Relaxed structures: Fm-3m Ac(111) on R-3m Y2C(0001)

3 cells of Ac(111) on 4 of Y2C(0001), with [11-2] along [1-210]; the film is strained by +4.2% and +4.2% in the plane and −1.7% along its normal. The learned potential PET-MAD placed the film on the substrate, for up to three pairs of terminations. DFT then relaxed up to 6 Å on each side of the interface, with the rest of the substrate held and the rest of the film rigid, and the same atoms of each slab alone.

The interface (Ac12C8Y16), relaxed in r2SCAN+rVV10:
36
Lattice="7.2204 0 0 -3.6102 6.253 0 0 0 34.56" pbc="T T F"
Y 0.017 2.097 6.564
Y 3.627 2.097 6.564
Y -1.788 5.223 6.564
Y 1.822 5.223 6.564
C 1.82 1.056 7.859
C 5.43 1.056 7.859
C 0.014 4.183 7.859
C 3.625 4.183 7.859
Y 0.02 0.013 9.243
Y 3.63 0.013 9.243
Y -1.785 3.139 9.243
Y 1.825 3.139 9.243
Y 1.797 1.063 12.589
Y 5.412 1.06 12.589
Y -0.01 4.184 12.589
Y 3.604 4.187 12.585
C -0.003 0.019 13.964
C 3.603 0.017 13.951
C -1.811 3.141 13.964
C 1.796 3.146 13.964
Y -0.006 2.102 15.299
Y 3.568 2.102 15.268
Y -1.797 5.2 15.269
Y 1.812 5.26 15.266
Ac 1.227 0.038 18.829
Ac 4.862 2.113 18.814
Ac 1.236 4.181 18.82
Ac 3.655 0.052 21.905
Ac 0.035 2.147 21.925
Ac 3.647 4.202 21.884
Ac 2.37 2.014 25.206
Ac -1.24 4.098 25.206
Ac 2.37 6.182 25.206
Ac 4.764 2.026 28.25
Ac 1.154 4.11 28.25
Ac -2.456 6.195 28.25

The strained slab of Fm-3m Ac(111) alone (Ac12), relaxed in r2SCAN+rVV10:
12
Lattice="7.2204 0 0 -3.6102 6.253 0 0 0 22.4" pbc="T T F"
Ac 1.305 0.134 6.479
Ac 4.917 2.218 6.477
Ac 1.306 4.302 6.475
Ac 3.726 0.122 9.538
Ac 0.11 2.212 9.538
Ac 3.72 4.292 9.537
Ac 2.55 2.081 12.802
Ac -1.061 4.165 12.802
Ac 2.55 6.25 12.802
Ac 1.333 0.009 15.847
Ac 4.944 2.094 15.847
Ac 1.333 4.178 15.847
